Relaxed structures: Fm-3m Pd(111) on Fd-3m Bi2Ru2O7(111)

7 cells of Pd(111) on 1 of Bi2Ru2O7(111), with [3-1-2] along [10-1]; the film is strained by −0.4% and −0.4% in the plane and +0.6% along its normal. The learned potential PET-MAD placed the film on the substrate, for up to three pairs of terminations. DFT then relaxed up to 6 Å on each side of the interface, with the rest of the substrate held and the rest of the film rigid, and the same atoms of each slab alone.

The interface (Bi8O28Pd42Ru8), relaxed in r2SCAN+rVV10:
86
Lattice="7.2593 0 0 -3.6296 6.2867 0 0 0 38.4" pbc="T T F"
O 2.199 1.258 7.433
O 5.033 1.269 7.36
O 0.179 4.093 7.494
O 3.65 3.831 7.585
Bi 0.355 2.033 8.22
Ru 3.763 1.996 8.338
Bi -1.75 4.957 8.464
Bi 1.903 5.022 8.454
O -3.47 6.219 9.166
O 2.077 2.939 9.434
O 3.639 0.505 9.535
O 5.077 2.94 9.49
O -1.434 5.004 10.875
O 1.457 5.019 10.907
O -0.003 2.451 10.998
Bi 0.03 0.156 11.329
Ru 3.637 0 11.373
Ru 5.424 3.129 11.409
Ru 1.812 3.15 11.42
O 3.622 3.689 11.839
O 2.121 1.221 11.875
O 5.122 1.224 11.899
O -1.477 3.332 13.334
O 1.461 3.377 13.309
O -0.025 5.873 13.313
O -3.609 6.284 13.657
Ru 0.01 4.173 14.345
Bi 1.863 0.993 14.371
Bi 5.46 1.067 14.371
Bi 3.614 4.175 14.357
O 3.651 2.093 15.257
O 0.002 2.459 15.329
O -1.511 5.054 15.309
O 1.496 5.058 15.324
O 1.511 0.846 16.793
O 5.79 0.85 16.797
O 3.632 4.536 16.766
Ru 0.02 2.07 17.263
Ru -1.815 5.221 17.267
Ru 1.823 5.248 17.264
Bi 3.617 2.125 17.462
O -1.419 3.331 17.663
O 1.468 3.363 17.66
O -0.012 5.822 17.667
Pd 5.739 0.289 19.701
Pd 1.014 1.174 19.7
Pd -1.086 3.007 19.7
Pd 1.578 3.838 19.703
Pd 4.143 4.825 19.686
Pd -0.475 5.723 19.699
Pd 3.633 2.093 20.032
Pd -0.538 1.501 21.98
Pd 0.005 4.184 21.993
Pd 2.601 5.058 21.978
Pd -2.051 5.995 21.978
Pd 4.173 0.552 22.096
Pd 2.033 2.387 22.099
Pd 4.693 3.326 22.094
Pd 2.591 0.887 24.302
Pd 5.19 1.783 24.3
Pd 0.498 2.683 24.291
Pd 3.116 3.588 24.299
Pd -1.54 4.501 24.29
Pd 1.053 5.358 24.291
Pd 3.632 6.277 24.258
Pd 5.703 0.288 26.542
Pd 1.036 1.186 26.542
Pd 3.629 2.085 26.542
Pd -1.038 2.983 26.542
Pd 1.555 3.881 26.542
Pd 4.147 4.779 26.542
Pd -0.519 5.677 26.542
Pd 4.151 0.587 28.781
Pd -0.516 1.485 28.781
Pd 2.077 2.383 28.781
Pd 4.669 3.281 28.781
Pd 0.003 4.179 28.781
Pd 2.595 5.077 28.781
Pd -2.072 5.975 28.781
Pd 2.593 0.888 31.047
Pd 5.186 1.786 31.047
Pd 0.519 2.684 31.047
Pd 3.112 3.582 31.047
Pd -1.555 4.48 31.047
Pd 1.038 5.378 31.047
Pd 3.63 6.277 31.047

The strained slab of Fm-3m Pd(111) alone (Pd42), relaxed in r2SCAN+rVV10:
42
Lattice="7.2593 0 0 -3.6296 6.2867 0 0 0 25.6" pbc="T T F"
Pd 5.65 0.305 7.178
Pd 0.98 1.204 7.178
Pd 3.572 2.098 7.177
Pd -1.096 3.001 7.178
Pd 1.499 3.896 7.179
Pd 4.088 4.795 7.179
Pd -0.573 5.693 7.179
Pd 4.087 0.605 9.444
Pd -0.58 1.503 9.444
Pd 2.012 2.4 9.446
Pd 4.604 3.299 9.445
Pd -0.061 4.197 9.445
Pd 2.531 5.095 9.446
Pd -2.135 5.994 9.445
Pd 7.195 0.007 11.682
Pd 2.528 0.904 11.68
Pd 5.121 1.802 11.68
Pd 0.454 2.7 11.681
Pd 3.047 3.599 11.681
Pd -1.62 4.497 11.68
Pd 0.973 5.395 11.681
Pd 5.64 0.307 13.918
Pd 0.973 1.205 13.918
Pd 3.566 2.103 13.918
Pd -1.101 3.001 13.918
Pd 1.492 3.899 13.918
Pd 4.084 4.797 13.918
Pd -0.583 5.695 13.918
Pd 4.087 0.605 16.156
Pd -0.579 1.503 16.156
Pd 2.013 2.401 16.156
Pd 4.606 3.299 16.156
Pd -0.061 4.197 16.156
Pd 2.532 5.096 16.156
Pd -2.135 5.994 16.156
Pd 7.197 0.008 18.423
Pd 2.53 0.906 18.423
Pd 5.123 1.804 18.423
Pd 0.456 2.703 18.423
Pd 3.049 3.601 18.423
Pd -1.618 4.499 18.423
Pd 0.975 5.397 18.423

The interface (Bi8O28Pd42Ru8), relaxed in r2SCAN+rVV10:
86
Lattice="7.2593 0 0 -3.6296 6.2867 0 0 0 38.4" pbc="T T F"
O 1.497 5.06 7.429
O 0.074 2.598 7.47
O -1.335 5.053 7.451
Bi 3.403 6.183 7.469
Ru -1.693 3.223 7.835
O 5.162 1.256 7.894
Ru 1.819 3.17 7.896
O 3.666 3.843 7.882
Ru 0.018 6.275 7.896
O 2.302 1.332 8.351
O 3.614 6.281 9.549
O -1.49 3.326 9.742
O 1.535 3.338 9.789
O 0.022 5.948 9.788
Bi 1.84 1.062 10.613
Ru 0.012 4.2 10.721
Bi 5.561 1.068 10.874
Bi 3.681 4.293 10.887
O 3.661 2.12 11.368
O -0.034 2.484 11.757
O -1.491 5.014 11.762
O 1.513 5.06 11.764
O 5.806 0.872 13.17
O 3.654 4.64 13.188
O 1.537 0.9 13.311
Ru -0.013 2.148 13.695
Ru -1.779 5.223 13.739
Ru 1.842 5.269 13.714
Bi 3.528 1.936 13.797
O -1.314 3.439 14.026
O 0.032 5.925 14.072
O 1.512 3.353 14.188
O 2.338 5.556 15.494
O 0.037 1.756 15.617
O -2.115 5.481 15.702
O 3.357 1.84 15.963
Bi 1.529 3.065 16.573
Ru 7.216 0.045 16.657
Bi -0.3 6.158 17.067
Bi 5.045 2.994 17.233
O 1.401 1.051 17.642
O 5.757 0.844 17.662
O -0.268 3.834 17.702
O 3.675 4.849 17.845
Pd 6.066 0.758 19.719
Pd 1.467 1.617 19.698
Pd 4.056 2.528 19.724
Pd 1.996 4.321 19.683
Pd -0.571 3.482 19.758
Pd -2.729 5.246 19.758
Pd -0.109 6.145 19.781
Pd 1.943 0.096 22.001
Pd 4.551 1.023 22.039
Pd -0.114 1.914 21.969
Pd 2.469 2.796 21.967
Pd 5.087 3.708 22.006
Pd 0.432 4.61 22.022
Pd 2.981 5.512 22.005
Pd 0.403 0.411 24.25
Pd 3.517 3.997 24.244
Pd 2.996 1.31 24.25
Pd 5.604 2.215 24.258
Pd 0.929 3.097 24.254
Pd -1.144 4.907 24.258
Pd 1.448 5.799 24.275
Pd 6.116 0.711 26.508
Pd 1.449 1.609 26.508
Pd 4.042 2.507 26.508
Pd -0.625 3.405 26.508
Pd 1.968 4.303 26.508
Pd -2.699 5.201 26.508
Pd -0.107 6.099 26.508
Pd 1.971 0.111 28.746
Pd 4.563 1.009 28.746
Pd -0.103 1.907 28.746
Pd 2.489 2.805 28.746
Pd 5.082 3.704 28.746
Pd 0.415 4.602 28.746
Pd 3.008 5.5 28.746
Pd 0.414 0.412 31.013
Pd 3.006 1.31 31.013
Pd 5.599 2.208 31.013
Pd 0.932 3.107 31.013
Pd 3.525 4.005 31.013
Pd -1.142 4.903 31.013
Pd 1.451 5.801 31.013
